Relaxed surfaces of Sr4As2O (I4/mmm)

Miller indices refer to the conventional cell with roughly a = 4.8 Å, c = 16.4 Å. A slab's termination, or an adsorbate's site, needn't be the most stable one. Unless it was free, the lattice is the bulk crystal's, which may come from another functional.

A (103) slab (16 As, 8 O and 32 Sr atoms), relaxed in r2SCAN:
56
Lattice="9.6949 0 0 -2.4237 10.9431 0 0 0 30.0331" pbc="T T F"
Sr 7.289 3.691 8.244
Sr -0.098 9.457 8.265
Sr 2.527 5.951 8.497
O 2.428 0.616 9.189
Sr 4.738 1.306 9.429
Sr 0.111 1.317 9.487
O 7.282 1.658 9.529
As 0.17 4.405 9.48
As 4.759 4.358 9.589
As 2.349 8.697 9.883
As 7.337 8.856 10.074
Sr 4.832 10.472 11.002
Sr 5.16 6.855 11.314
Sr -0.212 6.772 11.392
Sr 0.003 10.611 11.465
Sr 2.418 3.465 11.65
Sr 7.27 3.168 11.687
As 4.839 1.283 12.796
As 0.034 1.359 12.848
Sr 2.436 8.87 13.083
O 4.851 9.007 13.055
Sr 7.262 9.104 13.247
O 0.009 9.062 13.316
As 7.28 5.712 13.565
As 2.38 5.7 13.668
Sr 7.182 0.2 14.91
Sr 4.754 3.732 14.966
Sr 4.852 7.402 14.972
Sr 2.517 0.109 15.067
Sr 0.089 3.641 15.123
Sr -0.004 7.382 15.061
As 2.467 9.084 16.365
As 7.262 9.072 16.468
O 4.839 5.722 16.717
Sr 7.28 5.681 16.786
Sr 2.412 5.914 16.95
O -0.004 5.777 16.978
As 7.237 2.482 17.185
As 2.432 2.558 17.237
Sr 0.001 0.673 18.346
Sr 4.853 0.376 18.383
Sr 4.845 4.173 18.568
Sr 5.059 8.012 18.641
Sr -0.312 7.93 18.719
Sr 0.016 4.313 19.031
As 7.205 5.928 19.959
As 2.498 6.087 20.15
As 0.088 10.426 20.444
O -0.011 2.184 20.504
Sr 7.16 2.524 20.546
Sr 2.533 2.535 20.604
As 4.678 10.379 20.554
O 4.843 3.225 20.844
Sr 2.321 8.833 21.536
Sr -0.018 0.151 21.789
Sr 4.945 5.328 21.768

A (101) slab (6 As, 3 O and 12 Sr atoms), relaxed in r2SCAN with the first 7 atoms held:
21
Lattice="4.8474 0 0 -2.4237 8.5297 0 0 0 28.5378" pbc="T T F"
Sr 0 7.152 12.348
O 2.424 7.152 12.348
Sr 0 1.339 13.153
As 0 4.33 14.039
Sr 2.424 6.464 14.671
As 2.424 0.067 15.304
Sr 2.424 3.058 16.19
Sr 0 8.386 7.698
O 0 0.461 7.838
Sr 0 2.582 8.983
As 0 5.667 9.522
Sr 2.424 7.616 9.91
As 2.424 1.427 10.659
Sr 2.424 4.463 11.603
Sr 0 5.692 17.015
O 2.424 5.697 17.057
Sr 2.424 8.464 17.641
As 0 2.962 18.774
Sr 2.424 5.407 19.533
As 0 7.356 19.592
Sr 2.424 1.629 20.227

A (213) slab (24 As, 12 O and 48 Sr atoms), relaxed in r2SCAN:
84
Lattice="10.8392 0 0 -2.1678 17.6018 0 0 0 27.4867" pbc="T T F"
Sr 1.893 0.073 7.718
Sr 2.621 14.188 8.102
Sr 3.432 5.315 8.368
Sr 4.132 8.899 8.737
Sr 5.431 0.142 8.767
As 6.17 6.427 8.763
As 5.335 15.366 8.787
O -2.087 17.387 8.915
As 3.327 2.443 9
O 9.73 8.382 8.982
As 2.588 11.515 9.066
Sr 7.664 9.111 9.413
Sr 8.787 0.491 9.577
Sr 9.817 6.344 9.933
Sr 8.551 15.148 9.887
Sr 5.484 12.414 9.996
Sr 6.576 3.673 10.122
Sr 0.226 9.818 10.076
As 1.066 15.99 10.146
O 5.447 9.832 10.494
O 6.557 1.095 10.565
As 2.236 7.161 10.614
Sr 0.987 1.034 10.805
As 8.63 12.163 10.903
As 9.692 3.346 11.144
Sr 1.048 13.039 11.623
Sr 4.333 1.267 11.786
Sr 5.424 6.975 11.82
Sr 3.297 10.082 11.763
Sr 4.437 15.775 11.845
Sr 2.099 4.305 11.916
O 1.11 10.612 12.541
As 8.603 7.89 12.575
Sr 6.58 10.353 12.598
As 7.591 16.738 12.582
Sr 7.673 1.544 12.771
O 2.159 1.579 12.829
As 5.381 4.056 13.021
As 4.393 12.936 13.059
Sr -1.074 10.727 13.474
Sr 1.032 7.781 13.641
Sr 7.684 13.731 13.655
Sr 8.723 5.025 13.846
Sr -0.096 16.676 13.831
Sr -0.01 2.079 14.013
As 3.194 17.471 14.427
As 4.374 8.75 14.466
O 7.596 11.227 14.657
Sr 2.082 11.262 14.716
O 8.645 2.194 14.945
Sr 3.176 2.453 14.888
As 1.153 4.915 14.911
As -0.004 13.67 14.905
Sr 7.656 8.501 15.57
Sr 3.151 14.632 15.642
Sr 6.458 2.724 15.723
Sr 4.331 5.831 15.667
Sr 5.422 11.539 15.7
Sr 6.54 17.369 15.864
As 0.064 9.46 16.343
As 1.125 0.643 16.584
Sr 8.768 11.772 16.682
As 7.519 5.645 16.873
O 3.198 11.711 16.921
O 4.309 2.974 16.992
As 6.522 14.417 17.341
Sr 9.53 2.988 17.411
Sr 3.179 9.133 17.365
Sr 4.272 0.392 17.491
Sr -0.062 6.462 17.554
Sr -0.964 15.26 17.6
Sr 0.968 12.315 17.909
Sr 2.091 3.694 18.073
As 7.167 1.29 18.421
O 0.025 4.424 18.505
As 6.428 10.363 18.486
O -1.165 13.021 18.572
As 3.586 6.379 18.724
Sr 4.325 12.663 18.72
As 2.252 15.041 18.7
Sr 5.623 3.907 18.75
Sr 6.323 7.49 19.119
Sr 4.966 16.22 19.385
Sr 7.862 12.733 19.768

A (217) slab (28 As, 14 O and 56 Sr atoms), relaxed in r2SCAN:
98
Lattice="10.8392 0 0 2.1678 22.3115 0 0 0 26.5245" pbc="T T F"
Sr 11.933 20.815 7.878
Sr 2.606 10.462 7.962
Sr 4.452 21.773 8.008
O 6.4 20.741 8.126
As 3.071 18.702 8.538
Sr 10.283 6.76 8.612
As 4.523 13.493 8.623
Sr 11.114 17.479 8.649
As 3.618 2.449 8.724
As 2.421 7.534 8.699
Sr 7.706 22.297 9.096
Sr 6.309 11.141 9.252
Sr 7.404 14.729 9.298
O 2.211 22.203 9.288
Sr 6.428 3.696 9.397
O 1.142 10.978 9.53
Sr 6.261 19.089 9.655
As 8.346 8.79 9.936
Sr 9.821 11.666 9.982
As 9.881 20.071 9.998
Sr 5.243 7.735 10.071
As 9.708 4.068 10.194
As 10.604 15.009 10.17
Sr 3.508 16.172 10.233
Sr 8.901 0.905 10.286
Sr 2.432 4.977 10.357
Sr 1.262 1.632 10.537
O 7.582 12.633 10.643
Sr 2.155 12.821 10.587
O 6.655 1.626 10.783
Sr 1.368 9.215 11.243
Sr 2.365 20.354 11.233
As 4.428 10.285 11.668
Sr 5.382 13.254 11.718
As 6.442 16.488 11.663
As 5.482 21.471 11.693
Sr 4.405 2.106 11.75
As 5.433 5.301 11.853
Sr 8.772 6.517 12.272
Sr 9.774 17.667 12.294
O 2.214 2.892 12.481
O 3.207 13.985 12.471
Sr 8.703 14.008 12.499
Sr 7.612 10.446 12.649
Sr 7.64 2.925 12.652
Sr 8.697 21.639 12.745
As 10.78 11.691 13.097
As 9.8 0.609 13.21
Sr 10.885 3.711 13.246
Sr 11.877 14.817 13.278
As 2.123 17.919 13.315
As 1.143 6.837 13.427
Sr 5.394 19.2 13.78
Sr 4.311 8.082 13.876
Sr 4.283 15.603 13.873
Sr 3.221 4.52 14.025
O 9.709 15.636 14.044
O 8.717 4.543 14.054
Sr 2.149 0.861 14.23
Sr 3.151 12.011 14.253
As 6.49 13.227 14.671
Sr 6.541 5.273 14.806
Sr 7.518 16.422 14.774
As 8.609 19.369 14.832
As 5.482 2.04 14.861
As 7.496 8.243 14.856
Sr 10.555 9.313 15.282
Sr 11.726 20.485 15.292
O 5.268 16.902 15.742
Sr 9.768 5.707 15.938
O 4.341 5.895 15.882
Sr 10.661 16.896 15.988
Sr 9.491 13.551 16.168
Sr 3.022 17.623 16.239
Sr 8.415 2.356 16.292
As 2.215 14.459 16.33
As 1.319 3.519 16.355
Sr 2.102 6.862 16.543
Sr 6.68 10.793 16.453
As 4.21 20.768 16.527
As 3.577 9.738 16.589
Sr 7.829 21.75 16.87
O 10.782 7.55 16.995
Sr 5.495 14.832 17.128
Sr 4.519 3.799 17.227
O 11.88 18.636 17.236
Sr 5.614 7.387 17.272
Sr 6.385 18.542 17.429
As 9.502 10.994 17.825
As 8.305 16.079 17.8
Sr 0.809 1.049 17.876
As 7.4 5.035 17.902
Sr 1.641 11.768 17.912
As 11.02 22.138 17.987
O 7.691 20.099 18.399
Sr 9.639 19.066 18.516
Sr 9.317 8.066 18.562
Sr 2.158 20.024 18.646

A (219) slab (32 As, 16 O and 64 Sr atoms), relaxed in r2SCAN:
112
Lattice="10.8392 0 0 4.3357 25.4596 0 0 0 26.5417" pbc="T T F"
Sr 8.994 11.741 7.743
Sr 14.055 23.849 7.87
Sr 6.574 24.81 7.855
As 11.049 15.01 8.097
O 8.516 23.812 8.138
As 3.601 2.508 8.277
Sr 3.154 16.278 8.569
Sr 6.493 3.754 8.837
As 5.181 21.787 8.763
Sr 5.477 0.009 8.95
Sr 5.916 8.348 8.976
As 8.896 8.993 8.952
Sr 12.772 12.723 9.032
Sr 13.226 20.699 9.115
O 4.359 25.357 9.112
O 7.629 12.481 9.301
As 6.373 16.535 9.466
Sr 9.635 17.628 9.642
As 9.692 3.985 9.744
Sr 5.504 13.348 9.679
Sr 8.347 22.28 9.795
Sr 2.199 5.043 9.88
As 3.966 10.469 10.024
Sr 8.863 1.001 10.065
Sr 1.205 1.777 10.138
Sr 8.734 14.386 10.115
As 11.996 23.377 10.086
O 3.237 14.348 10.214
Sr 11.719 9.397 10.289
O 6.606 1.784 10.495
As 12.927 18.257 10.76
Sr 5.602 19.321 10.793
As 5.457 5.833 10.929
Sr 8.879 6.726 11.018
Sr 11.905 15.183 11.197
Sr 4.543 23.765 11.248
Sr 4.376 2.422 11.278
Sr 7.87 11.031 11.273
As 10.925 12.183 11.582
O 9.724 16.127 11.637
As 7.648 24.939 11.583
O 2.211 3.403 11.821
Sr 4.355 15.92 11.848
As 8.685 19.951 12.084
Sr 7.611 3.32 12.179
As 11.985 7.189 12.342
Sr 3.257 12.465 12.495
Sr 7.518 16.662 12.498
Sr 4.333 8.57 12.555
Sr 11.891 21.397 12.61
Sr 10.819 25.294 12.646
Sr 10.855 4.049 12.725
As 6.455 13.682 12.808
As 9.834 1.035 12.979
O 5.385 17.745 13.019
Sr 10.764 17.754 13.16
Sr 3.327 4.944 13.382
O 8.706 4.953 13.523
As 4.257 21.663 13.562
As 7.636 9.016 13.733
Sr 3.236 18.649 13.817
Sr 2.2 1.301 13.932
Sr 7.607 22.863 13.896
Sr 6.573 6.036 14.044
Sr 10.834 10.233 14.047
Sr 9.758 14.127 13.986
As 12.946 15.509 14.2
Sr 6.48 19.377 14.363
As 5.406 2.747 14.458
Sr 9.736 6.777 14.693
O 11.88 19.294 14.72
O 4.367 6.57 14.904
As 3.166 10.514 14.959
As 10.779 23.218 14.959
Sr 2.186 7.514 15.345
Sr 6.221 11.667 15.268
Sr 9.715 20.276 15.263
Sr 13.883 24.392 15.293
Sr 5.212 15.972 15.523
As 8.634 16.865 15.613
Sr 8.489 3.376 15.749
As 1.164 4.441 15.782
O 7.485 20.913 16.046
O 10.854 8.35 16.328
Sr 2.372 13.301 16.253
Sr 5.357 8.311 16.426
Sr 12.886 20.92 16.404
As 10.125 12.228 16.518
Sr 5.228 21.697 16.477
As 6.431 24.781 16.455
Sr 5.744 0.418 16.747
Sr 11.892 17.655 16.661
As 4.399 18.713 16.798
Sr 4.456 5.07 16.9
Sr 8.587 9.35 16.863
As 7.718 6.163 17.076
O 6.462 10.216 17.241
Sr 0.865 1.998 17.427
O 14.068 22.8 17.43
Sr 12.158 9.974 17.51
As 5.195 13.705 17.59
Sr 8.175 14.35 17.565
Sr 8.614 22.688 17.591
Sr 7.598 18.944 17.705
As 8.91 0.911 17.778
Sr 10.937 6.419 17.973
As 10.49 20.19 18.265
As 3.042 7.687 18.444
O 9.91 24.345 18.404
Sr 11.852 23.347 18.687
Sr 4.372 24.308 18.672
Sr 5.097 10.957 18.799

A (112) slab (16 As, 8 O and 32 Sr atoms), relaxed in r2SCAN:
56
Lattice="8.8674 0 0 0 13.7107 0 0 0 28.0449" pbc="T T F"
O 0.42 0 8.008
Sr 2.535 0 8.78
Sr 8.255 1.728 8.942
As 1.89 3.715 8.904
As 1.89 9.996 8.904
Sr 8.255 11.983 8.942
Sr 2.708 6.855 9.168
Sr 8.133 5.157 9.388
Sr 8.133 8.554 9.388
As 5.448 0 10.037
Sr 4.709 3.371 10.065
As 5.529 6.855 10.111
Sr 4.709 10.34 10.065
O 7.221 3.462 10.635
O 7.221 10.249 10.635
As 0.733 0 11.734
As 0.628 6.855 11.758
Sr 1.305 3.417 12.009
Sr 1.305 10.294 12.009
Sr 6.93 1.676 12.283
Sr 6.93 12.034 12.283
Sr 6.793 5.122 12.511
Sr 6.793 8.589 12.511
Sr 3.634 0 12.897
Sr 3.571 6.855 13.1
As 4.154 3.417 13.254
As 4.154 10.293 13.254
O 6.323 0 13.98
O 6.112 6.855 14.065
As 8.281 3.438 14.791
As 8.281 10.273 14.791
Sr 8.864 0 14.945
Sr 8.801 6.855 15.148
Sr 5.642 1.733 15.534
Sr 5.642 11.977 15.534
Sr 5.505 5.179 15.762
Sr 5.505 8.532 15.762
Sr 2.262 3.439 16.036
Sr 2.262 10.272 16.036
As 2.94 0 16.287
As 2.834 6.855 16.311
O 5.214 3.393 17.41
O 5.214 10.317 17.41
As 6.906 0 17.934
Sr 7.726 3.484 17.98
As 6.987 6.855 18.008
Sr 7.726 10.226 17.98
Sr 4.302 1.698 18.657
Sr 4.302 12.012 18.657
Sr 0.859 0 18.877
As 1.677 3.141 19.141
Sr 4.18 5.128 19.103
Sr 4.18 8.583 19.103
As 1.677 10.57 19.141
Sr 1.032 6.855 19.265
O 3.147 6.855 20.037
